Relaxed structures from a DFT study of Tl on Si's site at the antiphase boundary on (110) in SiC (F-43m)

They can include metastable forms and reference structures, such as a clean host or a free molecule. Learned potentials proposed many of the starting structures, and made any amorphous part.

A guest at one site (C176Si175Tl, charge -1), relaxed in r2SCAN:
352
Lattice="6.1609 -8.7129 0 6.1609 8.7129 0 0 0 34.0665" pbc="T T T"
Si 7.701 -6.35 0.624
Si 4.62 -1.974 0.645
Si 10.782 -1.974 0.645
C 3.097 -0.906 0.63
C 6.144 7.807 0.63
Si 4.624 -6.328 0.671
C 6.162 -5.24 0.673
Si 1.54 -1.972 0.653
Si 7.701 -1.975 0.671
C 6.162 -0.883 0.667
C 9.24 -0.883 0.667
Si 4.617 2.385 0.671
Si 7.701 2.386 0.672
C 3.079 3.473 0.673
C 6.161 3.476 0.672
C 9.241 3.476 0.672
C 1.54 1.131 1.969
Si 6.155 -8.532 2.178
Si 3.076 -4.136 2.22
Si 6.129 -4.12 2.22
Si 9.274 -4.12 2.22
C 7.701 -3.06 2.204
C 4.6 -3.027 2.18
Si 3.086 0.181 2.178
Si 6.158 0.21 2.219
Si 9.245 0.21 2.219
C 4.619 1.299 2.202
C 7.701 1.296 2.202
C 10.783 1.299 2.202
Si 6.165 4.576 2.22
C 4.641 5.686 2.18
C 7.701 5.665 2.196
Si 4.587 -6.305 3.74
Tl 7.701 -6.341 3.738
Si 1.54 -1.957 3.737
Si 4.609 -1.957 3.736
Si 7.701 -1.971 3.738
Si 10.793 -1.957 3.736
Si 4.655 2.408 3.74
Si 7.701 2.392 3.738
C 5.943 -5.08 3.781
C 3.076 -0.871 3.771
C 6.16 -0.881 3.773
C 9.242 -0.881 3.773
C 6.193 3.48 3.774
C 9.209 3.48 3.774
C 3.298 3.633 3.781
C 6.165 7.842 3.771
Si 3.075 -4.131 5.327
Si 6.124 -4.107 5.333
Si 9.278 -4.107 5.333
C 7.701 -3.058 5.256
C 4.595 -3.02 5.276
Si 6.158 0.215 5.327
Si 9.245 0.215 5.327
C 4.618 1.296 5.256
C 7.701 1.294 5.254
C 10.785 1.296 5.256
Si 6.166 4.582 5.327
C 4.647 5.692 5.276
C 7.701 5.665 5.259
Si 6.153 -8.534 5.372
Si 3.089 0.179 5.372
C 1.54 1.132 5.516
Si 4.624 -6.334 6.776
Si 7.701 -6.334 6.845
Si 1.54 -1.982 6.794
Si 4.627 -1.984 6.805
Si 7.701 -1.98 6.778
Si 10.775 -1.984 6.805
Si 4.617 2.379 6.776
Si 7.701 2.378 6.775
C 6.157 -5.235 6.914
C 6.163 -0.885 6.917
C 9.239 -0.885 6.917
C 3.084 3.478 6.914
C 6.161 3.471 6.912
C 9.241 3.471 6.911
C 3.102 -0.919 6.958
C 6.14 7.793 6.958
C 6.166 -4.564 8.415
C 3.079 -0.196 8.42
C 6.161 -0.197 8.404
C 9.241 -0.197 8.404
C 3.075 4.148 8.415
C 6.158 4.154 8.403
C 9.244 4.154 8.403
C 6.163 8.517 8.42
Si 4.632 -3.472 8.535
Si 7.701 -3.465 8.529
Si 4.619 0.897 8.529
Si 7.701 0.896 8.525
Si 10.784 0.897 8.529
Si 4.61 5.241 8.535
Si 7.701 5.246 8.529
Si 1.54 0.911 8.568
Si 6.165 -5.661 9.989
Si 3.079 -1.297 9.986
Si 6.161 -1.299 9.978
Si 9.242 -1.299 9.978
Si 3.076 3.052 9.989
Si 6.159 3.056 9.977
Si 9.243 3.056 9.977
Si 6.162 7.416 9.986
C 4.62 -2.381 10.061
C 7.701 -2.381 10.059
C 1.54 1.972 10.104
C 4.62 1.974 10.062
C 7.701 1.976 10.057
C 10.782 1.974 10.062
C 4.622 6.332 10.061
C 7.701 6.332 10.06
C 6.16 -4.559 11.541
C 3.081 -0.206 11.547
C 6.161 -0.204 11.536
C 9.241 -0.204 11.536
C 3.081 4.154 11.541
C 6.161 4.153 11.536
C 9.242 4.153 11.536
C 6.16 8.507 11.547
Si 4.621 -3.472 11.569
Si 7.701 -3.473 11.568
Si 1.54 0.879 11.591
Si 4.62 0.882 11.569
Si 7.701 0.883 11.565
Si 10.782 0.882 11.569
Si 4.621 5.24 11.569
Si 7.701 5.24 11.567
Si 6.162 -5.653 13.087
C 4.621 -2.385 13.107
C 7.701 -2.384 13.105
Si 3.081 -1.298 13.088
Si 6.161 -1.297 13.083
Si 9.242 -1.297 13.083
C 1.54 1.972 13.121
C 4.621 1.972 13.106
C 7.701 1.972 13.103
C 10.782 1.972 13.106
Si 3.08 3.06 13.087
Si 6.161 3.06 13.082
Si 9.242 3.06 13.082
C 4.62 6.328 13.107
C 7.701 6.327 13.107
Si 6.16 7.414 13.088
C 6.161 -4.562 14.634
Si 4.621 -3.473 14.635
Si 7.701 -3.472 14.634
C 3.081 -0.206 14.635
C 6.161 -0.205 14.631
C 9.242 -0.205 14.631
Si 1.54 0.884 14.643
Si 4.62 0.884 14.635
Si 7.701 0.884 14.633
Si 10.782 0.884 14.635
C 3.081 4.151 14.634
C 6.161 4.15 14.631
C 9.242 4.15 14.631
Si 4.62 5.24 14.635
Si 7.701 5.239 14.634
C 6.161 8.507 14.635
Si 6.161 -5.652 16.172
C 4.621 -2.385 16.174
C 7.701 -2.384 16.174
Si 3.081 -1.297 16.172
Si 6.161 -1.296 16.17
Si 9.242 -1.296 16.17
C 1.54 1.972 16.18
C 4.621 1.972 16.174
C 7.701 1.972 16.173
C 10.782 1.972 16.174
Si 3.08 3.06 16.172
Si 6.161 3.06 16.17
Si 9.242 3.06 16.17
C 4.621 6.328 16.174
C 7.701 6.328 16.174
Si 6.161 7.416 16.172
C 6.161 -4.562 17.717
Si 4.621 -3.473 17.707
Si 7.701 -3.473 17.707
C 3.081 -0.206 17.717
C 6.161 -0.206 17.716
C 9.242 -0.206 17.716
Si 1.54 0.883 17.71
Si 4.621 0.883 17.707
Si 7.701 0.883 17.706
Si 10.782 0.883 17.707
C 3.081 4.151 17.717
C 6.161 4.15 17.716
C 9.242 4.15 17.716
Si 4.621 5.24 17.707
Si 7.701 5.239 17.707
C 6.161 8.507 17.717
C 4.621 -2.385 19.241
C 7.701 -2.385 19.241
C 1.54 1.971 19.243
C 4.621 1.971 19.241
C 7.701 1.971 19.241
C 10.782 1.971 19.241
C 4.621 6.328 19.241
C 7.701 6.327 19.241
Si 6.161 -5.654 19.257
Si 3.081 -1.298 19.257
Si 6.161 -1.297 19.256
Si 9.242 -1.297 19.257
Si 3.08 3.059 19.257
Si 6.161 3.059 19.256
Si 9.242 3.059 19.256
Si 6.161 7.415 19.257
C 6.161 -4.561 20.808
Si 4.621 -3.474 20.772
Si 7.701 -3.474 20.772
C 3.081 -0.205 20.808
C 6.161 -0.205 20.808
C 9.242 -0.205 20.808
Si 1.54 0.882 20.773
Si 4.621 0.882 20.772
Si 7.701 0.882 20.772
Si 10.782 0.882 20.772
C 3.081 4.152 20.808
C 6.161 4.151 20.808
C 9.242 4.151 20.808
Si 4.621 5.238 20.772
Si 7.701 5.238 20.772
C 6.161 8.508 20.808
C 4.621 -2.383 22.284
C 7.701 -2.383 22.284
C 1.54 1.973 22.283
C 4.621 1.973 22.284
C 7.701 1.973 22.284
C 10.782 1.973 22.284
C 4.621 6.33 22.284
C 7.701 6.329 22.284
Si 6.161 -5.658 22.359
Si 3.081 -1.302 22.359
Si 6.161 -1.301 22.359
Si 9.242 -1.301 22.359
Si 3.08 3.055 22.359
Si 6.161 3.055 22.359
Si 9.242 3.055 22.359
Si 6.161 7.411 22.359
Si 4.621 -3.465 23.808
Si 7.701 -3.465 23.808
Si 1.54 0.891 23.806
Si 4.621 0.891 23.808
Si 7.701 0.891 23.809
Si 10.782 0.891 23.808
Si 4.621 5.248 23.808
Si 7.701 5.247 23.808
C 6.161 -4.559 23.935
C 3.08 -0.203 23.935
C 6.161 -0.203 23.937
C 9.242 -0.203 23.937
C 3.081 4.154 23.935
C 6.161 4.153 23.936
C 9.242 4.153 23.936
C 6.161 8.51 23.935
C 6.161 -5.247 25.42
C 3.081 -0.892 25.419
C 6.161 -0.891 25.421
C 9.241 -0.891 25.421
C 3.08 3.466 25.42
C 6.161 3.465 25.421
C 9.242 3.465 25.421
C 6.161 7.821 25.419
Si 7.701 -6.34 25.549
Si 4.621 -6.341 25.554
Si 1.54 -1.985 25.553
Si 4.621 -1.985 25.553
Si 7.701 -1.984 25.554
Si 10.781 -1.985 25.553
Si 4.62 2.372 25.554
Si 7.701 2.372 25.555
Si 6.161 -8.505 27
Si 3.081 -4.149 27.003
Si 6.161 -4.148 27.002
Si 9.241 -4.148 27.002
Si 3.08 0.208 27
Si 6.161 0.208 27.004
Si 9.242 0.208 27.004
Si 6.161 4.564 27.003
C 4.621 -3.067 27.072
C 7.701 -3.066 27.074
C 1.54 1.289 27.065
C 4.62 1.29 27.073
C 7.701 1.29 27.075
C 10.782 1.29 27.073
C 4.621 5.646 27.072
C 7.701 5.645 27.072
C 6.161 -5.245 28.547
C 3.081 -0.89 28.544
C 3.08 3.468 28.547
C 6.161 3.467 28.55
C 9.242 3.467 28.55
C 6.161 7.823 28.544
Si 4.621 -6.332 28.59
Si 7.701 -6.332 28.579
Si 1.54 -1.976 28.588
Si 4.621 -1.976 28.588
Si 7.701 -1.975 28.591
Si 10.782 -1.976 28.588
C 6.161 -0.888 28.551
C 9.242 -0.888 28.551
Si 4.62 2.381 28.59
Si 7.701 2.381 28.592
Si 6.161 -8.51 30.099
Si 3.081 -4.152 30.107
Si 6.161 -4.151 30.105
Si 9.241 -4.151 30.105
C 4.621 -3.064 30.114
C 7.701 -3.063 30.119
Si 3.08 0.203 30.099
Si 6.161 0.205 30.109
Si 9.242 0.205 30.109
C 1.54 1.29 30.096
C 4.62 1.292 30.117
C 7.701 1.292 30.12
C 10.782 1.292 30.117
Si 6.16 4.561 30.107
C 4.62 5.648 30.114
C 7.701 5.647 30.115
Si 7.701 -6.334 31.629
C 6.163 -5.243 31.638
C 3.082 -0.89 31.634
C 6.161 -0.885 31.647
C 9.241 -0.885 31.647
C 3.079 3.469 31.638
C 6.16 3.469 31.644
C 9.242 3.469 31.644
C 6.159 7.823 31.634
Si 4.622 -6.332 31.657
Si 1.54 -1.977 31.653
Si 4.622 -1.978 31.654
Si 7.701 -1.976 31.661
Si 10.78 -1.978 31.654
Si 4.619 2.381 31.657
Si 7.701 2.382 31.659
C 1.54 1.297 33.135
Si 6.163 -8.507 33.18
Si 3.083 -4.153 33.194
Si 6.165 -4.159 33.195
Si 9.238 -4.159 33.195
C 4.628 -3.073 33.179
C 7.701 -3.064 33.191
Si 3.078 0.206 33.18
Si 6.161 0.207 33.198
Si 9.242 0.207 33.198
C 4.62 1.296 33.189
C 7.701 1.297 33.192
C 10.782 1.296 33.189
Si 6.159 4.56 33.194
C 4.613 5.64 33.179
C 7.701 5.644 33.183

A guest at one site (C176Si175Tl, charge -1), relaxed in r2SCAN:
352
Lattice="6.1609 -8.7129 0 6.1609 8.7129 0 0 0 34.0665" pbc="T T T"
C 6.161 7.679 0.442
Si 1.544 -1.996 0.631
Si 10.778 -1.996 0.631
Si 4.587 -6.296 0.663
Si 7.735 -6.296 0.663
C 6.161 -5.237 0.674
Si 4.617 -1.97 0.669
Si 7.705 -1.97 0.669
C 3.079 -0.88 0.674
C 6.161 -0.883 0.675
C 9.243 -0.88 0.674
Si 4.625 2.397 0.67
Si 7.696 2.397 0.67
C 3.103 3.511 0.651
C 6.161 3.488 0.67
C 9.219 3.511 0.651
Tl 6.161 -8.519 2.236
Si 3.07 -4.135 2.223
Si 6.161 -4.148 2.222
Si 9.252 -4.135 2.223
C 4.62 -3.057 2.206
C 7.702 -3.057 2.206
Si 3.115 0.233 2.222
Si 6.161 0.216 2.222
Si 9.207 0.233 2.222
C 4.653 1.305 2.205
C 7.668 1.305 2.205
C 1.759 1.457 2.203
C 10.563 1.458 2.203
Si 6.161 4.579 2.223
C 4.626 5.668 2.209
C 7.696 5.668 2.209
Si 4.587 -6.296 3.745
Si 7.735 -6.296 3.745
Si 4.617 -1.97 3.741
Si 7.705 -1.97 3.742
Si 4.625 2.397 3.74
Si 7.697 2.397 3.74
C 6.161 -5.239 3.777
Si 1.545 -1.998 3.787
Si 10.776 -1.998 3.787
C 3.078 -0.882 3.779
C 6.161 -0.885 3.778
C 9.243 -0.882 3.779
C 3.101 3.507 3.802
C 6.161 3.485 3.783
C 9.221 3.507 3.802
C 6.161 7.667 4.031
Si 6.161 -4.145 5.326
C 4.621 -3.062 5.262
C 7.7 -3.062 5.263
Si 3.077 0.215 5.326
Si 6.161 0.214 5.325
Si 9.245 0.215 5.326
C 1.539 1.297 5.257
C 4.621 1.297 5.256
C 7.701 1.297 5.256
C 10.782 1.297 5.257
Si 6.161 4.566 5.345
C 4.602 5.623 5.303
C 7.719 5.623 5.303
Si 6.161 -8.515 5.382
Si 3.082 -4.149 5.355
Si 9.24 -4.149 5.355
Si 4.627 -6.348 6.784
Si 7.694 -6.348 6.784
Si 1.538 -1.977 6.796
Si 4.62 -1.98 6.78
Si 7.701 -1.98 6.78
Si 10.784 -1.977 6.796
Si 4.618 2.37 6.783
Si 7.704 2.37 6.782
C 6.161 -5.247 6.915
C 3.081 -0.886 6.917
C 6.161 -0.887 6.915
C 9.241 -0.886 6.917
C 3.071 3.454 6.931
C 6.161 3.458 6.924
C 9.25 3.454 6.931
C 6.161 7.838 6.974
C 6.161 -4.56 8.403
C 3.079 -0.201 8.406
C 6.161 -0.202 8.404
C 9.243 -0.201 8.406
C 3.079 4.152 8.41
C 6.161 4.153 8.407
C 9.243 4.151 8.41
C 6.161 8.507 8.448
Si 4.621 -3.465 8.527
Si 7.701 -3.465 8.527
Si 1.535 0.89 8.539
Si 4.619 0.891 8.529
Si 7.702 0.891 8.529
Si 10.787 0.89 8.539
Si 4.62 5.25 8.534
Si 7.702 5.25 8.534
Si 6.161 -5.657 9.979
Si 3.079 -1.303 9.98
Si 6.161 -1.302 9.977
Si 9.243 -1.303 9.98
Si 3.08 3.056 9.983
Si 6.161 3.055 9.98
Si 9.241 3.056 9.983
Si 6.161 7.408 9.999
C 4.621 -2.384 10.058
C 7.701 -2.384 10.058
C 1.541 1.976 10.064
C 4.621 1.973 10.059
C 7.701 1.973 10.058
C 10.78 1.976 10.064
C 4.62 6.327 10.067
C 7.702 6.327 10.067
C 6.161 -4.561 11.536
C 3.08 -0.205 11.536
C 6.161 -0.206 11.534
C 9.242 -0.205 11.536
C 6.161 4.15 11.538
C 3.08 4.151 11.539
C 9.241 4.151 11.539
C 6.161 8.508 11.548
Si 4.62 -3.475 11.566
Si 7.701 -3.475 11.567
Si 1.54 0.882 11.57
Si 4.62 0.881 11.566
Si 7.701 0.881 11.566
Si 10.782 0.882 11.57
Si 4.62 5.236 11.572
Si 7.702 5.236 11.572
Si 6.161 -5.654 13.083
C 4.621 -2.386 13.103
C 7.701 -2.385 13.103
Si 3.08 -1.298 13.083
Si 6.161 -1.298 13.082
Si 9.242 -1.298 13.083
C 1.54 1.971 13.106
C 4.62 1.97 13.103
C 7.701 1.97 13.103
C 10.782 1.971 13.106
Si 3.08 3.058 13.085
Si 6.161 3.057 13.084
Si 9.242 3.058 13.085
C 4.621 6.327 13.107
C 7.701 6.327 13.107
Si 6.161 7.415 13.09
C 6.161 -4.563 14.629
Si 4.621 -3.474 14.633
Si 7.701 -3.473 14.633
C 3.08 -0.207 14.63
C 6.161 -0.207 14.629
C 9.242 -0.207 14.63
Si 1.54 0.883 14.635
Si 4.62 0.882 14.633
Si 7.701 0.882 14.633
Si 10.782 0.883 14.635
C 3.08 4.15 14.63
C 6.161 4.149 14.63
C 9.241 4.15 14.63
Si 4.621 5.239 14.635
Si 7.701 5.239 14.635
C 6.161 8.506 14.634
Si 6.161 -5.653 16.169
C 4.621 -2.385 16.171
C 7.701 -2.385 16.171
Si 3.08 -1.297 16.17
Si 6.161 -1.297 16.169
Si 9.242 -1.297 16.17
C 1.54 1.971 16.172
C 4.621 1.971 16.171
C 7.701 1.971 16.171
C 10.782 1.971 16.172
Si 3.08 3.06 16.17
Si 6.161 3.059 16.17
Si 9.241 3.06 16.17
C 4.621 6.327 16.173
C 7.701 6.327 16.173
Si 6.161 7.416 16.172
C 6.161 -4.563 17.714
Si 4.621 -3.474 17.706
Si 7.701 -3.473 17.706
C 3.08 -0.207 17.714
C 6.161 -0.207 17.713
C 9.241 -0.207 17.714
Si 1.54 0.883 17.706
Si 4.621 0.883 17.706
Si 7.701 0.883 17.706
Si 10.782 0.883 17.706
C 3.08 4.15 17.714
C 6.161 4.149 17.714
C 9.241 4.15 17.714
Si 4.621 5.239 17.706
Si 7.701 5.239 17.706
C 6.161 8.506 17.715
C 4.621 -2.386 19.239
C 7.701 -2.386 19.239
C 1.54 1.971 19.239
C 4.621 1.971 19.239
C 7.701 1.971 19.239
C 10.782 1.971 19.239
C 4.621 6.327 19.239
C 7.701 6.327 19.239
Si 6.161 -5.654 19.255
Si 3.08 -1.298 19.255
Si 6.161 -1.298 19.255
Si 9.241 -1.298 19.256
Si 3.08 3.059 19.256
Si 6.161 3.058 19.256
Si 9.241 3.059 19.256
Si 6.161 7.415 19.256
C 6.161 -4.561 20.806
Si 4.621 -3.474 20.771
Si 7.701 -3.474 20.771
C 3.08 -0.205 20.806
C 6.161 -0.205 20.806
C 9.241 -0.205 20.806
Si 1.54 0.882 20.771
Si 4.621 0.882 20.771
Si 7.701 0.882 20.771
Si 10.782 0.882 20.771
C 3.08 4.151 20.806
C 6.161 4.151 20.806
C 9.241 4.151 20.806
Si 4.621 5.238 20.771
Si 7.701 5.238 20.771
C 6.161 8.508 20.805
C 4.621 -2.383 22.282
C 7.701 -2.383 22.282
C 1.54 1.974 22.281
C 4.621 1.973 22.282
C 7.701 1.973 22.282
C 10.781 1.974 22.281
C 4.621 6.33 22.281
C 7.701 6.33 22.281
Si 6.161 -5.658 22.358
Si 3.08 -1.301 22.358
Si 6.161 -1.301 22.358
Si 9.242 -1.301 22.358
Si 3.08 3.055 22.357
Si 6.161 3.055 22.358
Si 9.241 3.055 22.357
Si 6.161 7.411 22.356
Si 4.621 -3.464 23.808
Si 7.701 -3.464 23.808
Si 1.54 0.892 23.806
Si 4.62 0.892 23.808
Si 7.701 0.892 23.808
Si 10.782 0.892 23.806
Si 4.621 5.248 23.806
Si 7.701 5.248 23.806
C 6.161 -4.558 23.934
C 3.08 -0.202 23.934
C 6.161 -0.203 23.935
C 9.242 -0.202 23.934
C 3.08 4.154 23.933
C 6.161 4.154 23.934
C 9.241 4.154 23.933
C 6.161 8.51 23.929
C 6.161 -5.246 25.42
C 3.08 -0.89 25.419
C 6.161 -0.891 25.42
C 9.241 -0.89 25.419
C 3.08 3.465 25.418
C 6.161 3.465 25.418
C 9.242 3.465 25.418
C 6.161 7.823 25.412
Si 1.54 -1.984 25.55
Si 10.782 -1.983 25.55
Si 4.621 -6.34 25.551
Si 7.701 -6.34 25.551
Si 4.621 -1.984 25.554
Si 7.701 -1.984 25.554
Si 4.62 2.372 25.553
Si 7.701 2.372 25.553
Si 6.161 -8.504 26.992
Si 3.081 -4.148 27.001
Si 6.161 -4.146 27.004
Si 9.241 -4.148 27.001
Si 3.08 0.209 27.003
Si 6.161 0.209 27.005
Si 9.242 0.209 27.003
Si 6.161 4.564 27.001
C 4.621 -3.065 27.073
C 7.701 -3.065 27.074
C 1.54 1.292 27.07
C 4.62 1.29 27.073
C 7.701 1.29 27.073
C 10.782 1.292 27.07
C 4.62 5.646 27.067
C 7.701 5.646 27.067
C 6.161 -5.242 28.549
C 3.08 -0.887 28.548
C 9.242 -0.887 28.548
C 3.08 3.469 28.545
C 6.161 3.468 28.547
C 9.242 3.469 28.545
C 6.161 7.824 28.527
Si 4.621 -6.329 28.588
Si 7.701 -6.329 28.588
Si 1.54 -1.975 28.583
Si 4.62 -1.974 28.592
Si 7.702 -1.974 28.592
Si 10.782 -1.975 28.583
C 6.161 -0.887 28.551
Si 4.62 2.382 28.59
Si 7.702 2.382 28.59
Si 6.161 -8.508 30.078
Si 3.082 -4.152 30.103
Si 9.24 -4.152 30.103
Si 6.161 -4.15 30.11
C 4.621 -3.061 30.12
C 7.701 -3.061 30.12
Si 3.079 0.207 30.107
Si 6.161 0.207 30.109
Si 9.243 0.207 30.107
C 1.539 1.294 30.11
C 4.62 1.293 30.118
C 7.702 1.293 30.117
C 10.783 1.294 30.11
Si 6.161 4.562 30.104
C 4.619 5.648 30.108
C 7.703 5.648 30.108
C 6.161 -5.241 31.646
Si 1.537 -1.971 31.644
Si 10.784 -1.971 31.644
C 3.08 -0.881 31.645
C 6.161 -0.88 31.649
C 9.242 -0.881 31.645
C 3.074 3.464 31.635
C 6.161 3.468 31.64
C 9.248 3.464 31.635
C 6.161 7.833 31.59
Si 4.624 -6.336 31.656
Si 7.698 -6.336 31.656
Si 4.62 -1.97 31.66
Si 7.702 -1.97 31.66
Si 4.619 2.382 31.658
Si 7.703 2.382 31.658
Si 6.161 -8.523 33.151
Si 3.078 -4.147 33.174
Si 6.161 -4.149 33.199
Si 9.244 -4.147 33.174
C 4.622 -3.059 33.19
C 7.7 -3.059 33.19
Si 3.077 0.21 33.201
Si 6.161 0.21 33.202
Si 9.245 0.21 33.201
C 1.539 1.298 33.193
C 4.621 1.299 33.196
C 7.701 1.299 33.195
C 10.783 1.298 33.193
Si 6.161 4.566 33.184
C 4.606 5.633 33.156
C 7.716 5.633 33.156
